Relaxed structures from a DFT study of Ca on In's site at the I2 stacking fault on (0001) in InN (P63mc)

They can include metastable forms and reference structures, such as a clean host or a free molecule. Learned potentials proposed many of the starting structures, and made any amorphous part.

A guest at one site (CaIn95N96, charge -1), relaxed in r2SCAN:
192
Lattice="10.6427 -6.1446 0 0 12.2892 0 -1.7738 -1.0241 22.9259" pbc="T T T"
N 5.322 -3.07 2.156
N 8.866 -3.067 2.157
N 3.555 0.004 2.157
N 7.097 0.002 2.166
N 1.78 3.078 2.157
N 5.324 3.075 2.156
N 8.869 3.068 2.157
N 0.002 6.145 2.156
N 3.549 6.146 2.166
N 7.091 6.148 2.157
N 1.777 9.213 2.157
N 0.001 0.002 2.284
In 3.545 -2.044 2.839
In 7.096 -2.048 2.847
In 5.322 1.027 2.847
In 8.872 1.026 2.847
In 0.001 4.093 2.839
In 3.55 4.097 2.847
In 7.101 4.101 2.839
In 1.774 7.17 2.847
In 5.324 7.172 2.847
In 8.874 -5.121 2.857
In 1.771 1.024 2.857
In 0.001 10.247 2.857
N 8.856 -5.109 5.038
N 3.549 -2.045 5.015
N 7.094 -2.043 5.02
N 1.79 1.036 5.038
N 5.326 1.029 5.02
N 8.87 1.024 5.02
N 0.002 4.099 5.015
N 3.552 4.101 5.02
N 7.097 4.1 5.015
N 1.775 7.169 5.02
N 5.32 7.173 5.02
N 0.002 10.227 5.038
In 5.322 -3.068 5.705
In 8.869 -3.065 5.71
In 0.002 0.003 5.675
In 3.553 0.003 5.71
In 7.097 0.003 5.706
In 1.777 3.08 5.71
In 5.324 3.077 5.705
In 8.868 3.073 5.71
In 0.002 6.146 5.705
In 3.549 6.148 5.706
In 7.093 6.147 5.71
In 1.778 9.217 5.71
N 5.323 -3.069 7.876
N 8.87 -3.065 7.881
N 0.001 0.003 7.86
N 3.552 0.001 7.881
N 7.096 0.003 7.877
N 1.775 3.079 7.881
N 5.322 3.075 7.877
N 8.867 3.074 7.881
N 0.001 6.148 7.876
N 3.549 6.148 7.877
N 7.093 6.146 7.881
N 1.778 9.219 7.881
In 8.873 -5.119 8.56
In 3.55 -2.046 8.572
In 7.096 -2.045 8.571
In 1.772 1.025 8.559
In 5.323 1.027 8.571
In 8.87 1.027 8.57
In 0.001 4.101 8.572
In 3.549 4.1 8.571
In 7.095 4.099 8.573
In 1.775 7.171 8.571
In 5.322 7.172 8.57
In 0.001 10.248 8.56
N 8.869 -5.119 10.738
N 3.547 -2.046 10.746
N 7.094 -2.047 10.745
N 1.773 1.025 10.737
N 5.322 1.026 10.745
N 8.869 1.025 10.744
N 0 4.098 10.746
N 3.548 4.099 10.745
N 7.094 4.097 10.747
N 1.773 7.17 10.745
N 5.321 7.17 10.744
N 0 10.243 10.738
In 7.096 -4.097 11.445
In 1.772 -1.022 11.444
In 5.321 -1.023 11.447
In 8.868 -1.023 11.446
In 0 2.047 11.444
In 3.545 2.048 11.442
In 7.096 2.049 11.449
In 1.773 5.122 11.447
In 5.321 5.123 11.449
In 8.87 5.122 11.444
In -0.001 8.196 11.445
In 3.547 8.194 11.446
N 7.093 -4.099 13.617
N 1.771 -1.023 13.616
N 5.32 -1.025 13.617
N 8.867 -1.024 13.616
N -0.001 2.046 13.616
N 3.545 2.047 13.613
N 7.095 2.048 13.62
N 1.772 5.12 13.618
N 5.32 5.121 13.62
N 8.867 5.12 13.615
N -0.003 8.193 13.617
N 3.546 8.192 13.616
In 5.319 -3.073 14.32
In 8.867 -3.072 14.318
In -0.004 -0.002 14.325
In 3.546 0 14.319
In 7.094 -0.002 14.321
In 1.772 3.071 14.319
In 5.318 3.071 14.318
In 8.867 3.075 14.326
In -0.003 6.144 14.32
In 3.545 6.145 14.321
In 7.096 6.143 14.325
In 1.773 9.216 14.318
N 5.316 -3.073 16.482
N 8.867 -3.071 16.478
N -0.005 -0.003 16.488
N 3.547 0.001 16.481
N 7.093 -0.004 16.483
N 1.774 3.072 16.481
N 5.316 3.069 16.479
N 8.867 3.074 16.489
N -0.003 6.141 16.482
N 3.543 6.145 16.483
N 7.095 6.142 16.489
N 1.774 9.214 16.478
In 7.093 -4.094 17.18
In 1.774 -1.027 17.181
In 5.319 -1.025 17.186
In 8.867 -1.026 17.189
In 3.545 2.047 17.189
In 7.09 2.046 17.18
In -0.003 2.05 17.181
In 1.771 5.119 17.186
In 5.316 5.117 17.18
In 8.867 5.119 17.211
In 0.001 8.19 17.181
In 3.545 8.192 17.189
N 7.093 -4.083 19.336
N 1.784 -1.031 19.336
N 5.32 -1.025 19.346
N 7.082 2.04 19.336
N -0.001 2.061 19.336
N 1.772 5.12 19.346
N 5.308 5.114 19.336
N 0.01 8.185 19.336
N 8.867 -1.023 19.352
N 3.544 2.047 19.352
N 8.868 5.12 19.376
N 3.548 8.191 19.352
In 5.321 -3.071 20.054
In 8.867 -3.075 20.053
In 0.02 0.012 20.055
In 3.547 -0.002 20.054
In 7.092 -0.001 20.053
In 8.867 3.047 20.054
In 1.771 3.073 20.054
In 5.322 3.073 20.053
In 0 6.144 20.054
In 3.545 6.142 20.053
In 7.072 6.156 20.054
In 1.771 9.217 20.053
N 5.302 -3.052 22.216
N 8.869 -3.076 22.22
N 3.575 0.007 22.216
N 7.088 -0.027 22.216
N 0.118 0.068 22.175
N 8.87 2.936 22.175
N 1.794 3.093 22.216
N 5.325 3.074 22.22
N 0.008 6.118 22.216
N 3.52 6.152 22.216
N 6.977 6.213 22.175
N 1.771 9.219 22.22
In 3.545 -4.094 22.907
In 7.074 -4.091 22.903
In 1.79 -1.007 22.903
In 5.322 -1.024 22.92
In 7.102 2.027 22.903
In 0.022 2.053 22.903
In 3.552 2.051 22.907
In -1.773 5.117 22.907
In 1.774 5.121 22.92
In 5.307 5.137 22.903
Ca 8.869 5.121 22.89
In -0.006 8.172 22.903
